Relaxed structures: Ru(0001) on Zr-ended Zr2SnC(0001) (211 MAX structure)

The metal film is strained to fit the substrate, and the learned potential PET-MAD placed it. DFT then relaxed the substrate's upper half and the film's two nearest planes, with the rest of the film rigid.

The interface (18 C, 56 Ru, 18 Sn and 36 Zr atoms), relaxed in r2SCAN+rVV10:
128
Lattice="-8.4138 2.9146 0 -5.0483 -8.7439 0 0 0 32.2653" pbc="T T F"
Sn -8.414 -6.799 5.5
Sn -5.049 -6.799 5.5
Sn -10.097 -3.885 5.5
Sn -6.731 -3.885 5.5
Sn -3.366 -3.885 5.5
Sn -8.414 -0.97 5.5
Sn -5.049 -0.97 5.5
Sn -1.683 -0.97 5.5
Sn -6.731 1.945 5.5
Zr -6.731 -7.773 8.073
Zr -11.779 -4.858 8.073
Zr -8.414 -4.858 8.073
Zr -5.048 -4.858 8.073
Zr -10.096 -1.943 8.073
Zr -6.731 -1.944 8.073
Zr -3.365 -1.943 8.073
Zr -8.414 0.971 8.073
Zr -5.048 0.971 8.073
C -10.097 -5.829 9.316
C -6.731 -5.829 9.316
C -3.366 -5.829 9.316
C -8.414 -2.915 9.316
C -5.048 -2.914 9.316
C -1.683 -2.914 9.316
C -6.731 0 9.316
C -3.366 0 9.316
C 0 0 9.316
Zr -8.414 -6.801 10.563
Zr -5.048 -6.801 10.563
Zr -10.097 -3.886 10.563
Zr -6.731 -3.886 10.563
Zr -3.366 -3.886 10.563
Zr -8.414 -0.972 10.563
Zr -5.048 -0.971 10.563
Zr -1.683 -0.972 10.563
Zr -6.731 1.943 10.563
Sn -6.722 -7.786 12.972
Sn -11.773 -4.88 12.978
Sn -8.408 -4.868 12.972
Sn -5.039 -4.865 12.974
Sn -10.083 -1.951 12.982
Sn -6.729 -1.95 12.982
Sn -3.357 -1.944 12.977
Sn -8.408 0.951 12.985
Sn -5.048 0.957 12.976
Zr -8.415 -6.813 15.374
Zr -5.048 -6.805 15.386
Zr -10.104 -3.9 15.387
Zr -6.742 -3.892 15.39
Zr -3.372 -3.886 15.393
Zr -8.423 -0.984 15.425
Zr -5.052 -0.985 15.396
Zr -1.677 -0.978 15.396
Zr -6.731 1.918 15.401
C -10.101 -5.861 16.607
C -13.455 -5.821 16.618
C -6.745 -5.84 16.594
C -3.384 -5.836 16.601
C -8.444 -2.943 16.63
C -5.051 -2.927 16.607
C -1.682 -2.905 16.637
C -3.352 0 16.606
C -6.725 -0.027 16.652
Zr -6.732 -7.752 17.926
Zr -8.428 -4.917 17.925
Zr -5.075 -4.864 17.917
Zr -11.758 -4.849 17.913
Zr -10.16 -1.96 17.909
Zr -6.727 -2.024 17.923
Zr -3.381 -1.932 17.926
Zr -5.009 0.942 17.932
Zr -8.398 1.01 17.936
Ru -8.522 -6.763 20.292
Ru -5.982 -6.233 20.292
Ru -3.462 -5.536 20.323
Ru -10.192 -4.644 20.312
Ru -7.592 -4.073 20.329
Ru -5.129 -3.385 20.332
Ru -2.601 -2.979 20.331
Ru -4.349 -0.798 20.308
Ru -1.813 -0.194 20.343
Ru -12.785 -5.408 20.357
Ru -9.295 -2.041 20.392
Ru -6.842 -1.292 20.447
Ru -6.067 1.337 20.352
Ru -8.552 0.696 20.505
Ru -7.072 -7.317 22.448
Ru -4.535 -6.723 22.436
Ru -11.252 -5.868 22.441
Ru -8.74 -5.228 22.434
Ru -4.528 0.785 22.429
Ru -6.211 -4.661 22.458
Ru -3.707 -4 22.453
Ru -10.427 -3.152 22.456
Ru -7.891 -2.576 22.504
Ru -5.369 -1.912 22.477
Ru -2.86 -1.324 22.461
Ru -9.591 -0.501 22.512
Ru -7.046 0.185 22.523
Ru -8.753 2.275 22.504
Ru -8.493 -6.828 24.569
Ru -5.969 -6.204 24.569
Ru -3.445 -5.579 24.569
Ru -12.7 -5.371 24.569
Ru -10.176 -4.746 24.569
Ru -7.652 -4.122 24.569
Ru -5.128 -3.497 24.569
Ru -2.604 -2.873 24.569
Ru -9.335 -2.04 24.569
Ru -6.811 -1.415 24.569
Ru -4.287 -0.791 24.569
Ru -1.763 -0.166 24.569
Ru -8.494 0.667 24.569
Ru -5.969 1.291 24.569
Ru -7.091 -7.314 26.697
Ru -4.567 -6.689 26.697
Ru -11.298 -5.857 26.697
Ru -8.774 -5.232 26.697
Ru -6.25 -4.608 26.697
Ru -3.726 -3.983 26.697
Ru -10.457 -3.15 26.697
Ru -7.933 -2.526 26.697
Ru -5.409 -1.901 26.697
Ru -2.884 -1.277 26.697
Ru -9.615 -0.444 26.697
Ru -7.091 0.181 26.697
Ru -4.567 0.805 26.697
Ru -8.774 2.263 26.697

The strained film alone (56 Ru atoms), relaxed in r2SCAN+rVV10:
56
Lattice="-8.4138 2.9146 0 -5.0483 -8.7439 0 0 0 32.2653" pbc="T T F"
Ru -8.498 -6.747 20.396
Ru -5.949 -6.27 20.377
Ru -3.451 -5.508 20.398
Ru -12.692 -5.437 20.384
Ru -10.184 -4.672 20.398
Ru -7.634 -4.187 20.381
Ru -5.137 -3.427 20.398
Ru -2.587 -2.938 20.38
Ru -9.313 -2.1 20.381
Ru -6.818 -1.34 20.403
Ru -4.273 -0.852 20.379
Ru -1.777 -0.097 20.4
Ru -8.504 0.737 20.404
Ru -5.957 1.235 20.379
Ru -7.054 -7.308 22.445
Ru -4.515 -6.743 22.441
Ru -11.248 -5.912 22.442
Ru -8.738 -5.229 22.445
Ru -6.199 -4.663 22.443
Ru -3.69 -3.981 22.443
Ru -10.419 -3.146 22.445
Ru -7.881 -2.582 22.443
Ru -5.372 -1.901 22.445
Ru -2.836 -1.333 22.441
Ru -9.564 -0.499 22.442
Ru -7.052 0.186 22.446
Ru -4.514 0.756 22.44
Ru -8.739 2.266 22.447
Ru -8.493 -6.828 24.569
Ru -5.969 -6.204 24.569
Ru -3.445 -5.579 24.569
Ru -12.7 -5.371 24.569
Ru -10.176 -4.746 24.569
Ru -7.652 -4.122 24.569
Ru -5.128 -3.497 24.569
Ru -2.604 -2.873 24.569
Ru -9.335 -2.04 24.569
Ru -6.811 -1.415 24.569
Ru -4.287 -0.791 24.569
Ru -1.763 -0.166 24.569
Ru -8.494 0.667 24.569
Ru -5.969 1.291 24.569
Ru -7.091 -7.314 26.697
Ru -4.567 -6.689 26.697
Ru -11.298 -5.857 26.697
Ru -8.774 -5.232 26.697
Ru -6.25 -4.608 26.697
Ru -3.726 -3.983 26.697
Ru -10.457 -3.15 26.697
Ru -7.933 -2.526 26.697
Ru -5.409 -1.901 26.697
Ru -2.884 -1.277 26.697
Ru -9.615 -0.444 26.697
Ru -7.091 0.181 26.697
Ru -4.567 0.805 26.697
Ru -8.774 2.263 26.697

The substrate's slab alone (18 C, 18 Sn and 36 Zr atoms), relaxed in r2SCAN+rVV10:
72
Lattice="-8.4138 2.9146 0 -5.0483 -8.7439 0 0 0 32.2653" pbc="T T F"
Sn -8.414 -6.799 5.5
Sn -5.049 -6.799 5.5
Sn -10.097 -3.885 5.5
Sn -6.731 -3.885 5.5
Sn -3.366 -3.885 5.5
Sn -8.414 -0.97 5.5
Sn -5.049 -0.97 5.5
Sn -1.683 -0.97 5.5
Sn -6.731 1.945 5.5
Zr -6.731 -7.773 8.073
Zr -11.779 -4.858 8.073
Zr -8.414 -4.858 8.073
Zr -5.048 -4.858 8.073
Zr -10.096 -1.943 8.073
Zr -6.731 -1.944 8.073
Zr -3.365 -1.943 8.073
Zr -8.414 0.971 8.073
Zr -5.048 0.971 8.073
C -10.097 -5.829 9.316
C -6.731 -5.829 9.316
C -3.366 -5.829 9.316
C -8.414 -2.915 9.316
C -5.048 -2.914 9.316
C -1.683 -2.914 9.316
C -6.731 0 9.316
C -3.366 0 9.316
C 0 0 9.316
Zr -8.414 -6.801 10.563
Zr -5.048 -6.801 10.563
Zr -10.097 -3.886 10.563
Zr -6.731 -3.886 10.563
Zr -3.366 -3.886 10.563
Zr -8.414 -0.972 10.563
Zr -5.048 -0.971 10.563
Zr -1.683 -0.972 10.563
Zr -6.731 1.943 10.563
Sn -6.731 -7.772 12.969
Sn -11.779 -4.858 12.969
Sn -8.414 -4.858 12.969
Sn -5.048 -4.858 12.969
Sn -10.097 -1.943 12.969
Sn -6.731 -1.943 12.969
Sn -3.365 -1.943 12.969
Sn -8.414 0.972 12.969
Sn -5.048 0.972 12.969
Zr -8.415 -6.805 15.391
Zr -5.05 -6.805 15.391
Zr -10.098 -3.89 15.391
Zr -6.732 -3.89 15.391
Zr -3.367 -3.89 15.391
Zr -8.415 -0.976 15.391
Zr -5.05 -0.976 15.391
Zr -1.684 -0.976 15.391
Zr -6.732 1.939 15.391
C -10.098 -5.834 16.645
C -6.732 -5.834 16.645
C -11.781 -2.919 16.645
C -8.415 -2.919 16.645
C -5.05 -2.919 16.645
C -1.684 -2.919 16.645
C -6.732 -0.004 16.645
C -3.367 -0.004 16.645
C -8.415 2.91 16.645
Zr -6.733 -7.777 17.868
Zr -11.781 -4.862 17.868
Zr -8.415 -4.862 17.868
Zr -5.05 -4.862 17.868
Zr -10.098 -1.947 17.868
Zr -6.733 -1.947 17.868
Zr -3.367 -1.947 17.868
Zr -8.415 0.967 17.868
Zr -5.05 0.967 17.868

The strained film alone (56 Ru atoms), relaxed in r2SCAN+rVV10:
56
Lattice="-8.4138 2.9146 0 -5.0483 -8.7439 0 0 0 32.2653" pbc="T T F"
Ru -8.48 -6.876 20.218
Ru -5.956 -6.251 20.218
Ru -3.432 -5.627 20.218
Ru -12.687 -5.419 20.218
Ru -10.163 -4.794 20.218
Ru -7.639 -4.17 20.218
Ru -5.115 -3.545 20.218
Ru -2.59 -2.92 20.218
Ru -9.321 -2.088 20.218
Ru -6.797 -1.463 20.218
Ru -4.273 -0.839 20.218
Ru -1.749 -0.214 20.218
Ru -8.48 0.619 20.218
Ru -5.956 1.243 20.218
Ru -7.043 -7.397 22.271
Ru -4.518 -6.772 22.271
Ru -11.249 -5.939 22.271
Ru -8.725 -5.315 22.271
Ru -6.201 -4.69 22.271
Ru -3.677 -4.066 22.271
Ru -10.408 -3.233 22.271
Ru -7.884 -2.608 22.271
Ru -5.36 -1.984 22.271
Ru -2.836 -1.359 22.271
Ru -9.567 -0.527 22.271
Ru -7.043 0.098 22.271
Ru -4.519 0.723 22.271
Ru -8.725 2.18 22.271
Ru -8.491 -6.882 24.395
Ru -5.967 -6.257 24.395
Ru -3.442 -5.633 24.395
Ru -12.698 -5.424 24.395
Ru -10.174 -4.8 24.395
Ru -7.649 -4.175 24.395
Ru -5.125 -3.551 24.395
Ru -2.601 -2.926 24.395
Ru -9.332 -2.093 24.395
Ru -6.808 -1.469 24.395
Ru -4.284 -0.844 24.395
Ru -1.76 -0.22 24.395
Ru -8.491 0.613 24.395
Ru -5.967 1.238 24.395
Ru -7.088 -7.367 26.523
Ru -4.564 -6.743 26.523
Ru -11.295 -5.91 26.523
Ru -8.771 -5.286 26.523
Ru -6.247 -4.661 26.523
Ru -3.723 -4.036 26.523
Ru -10.454 -3.204 26.523
Ru -7.93 -2.579 26.523
Ru -5.406 -1.955 26.523
Ru -2.882 -1.33 26.523
Ru -9.613 -0.497 26.523
Ru -7.089 0.127 26.523
Ru -4.564 0.752 26.523
Ru -8.771 2.209 26.523
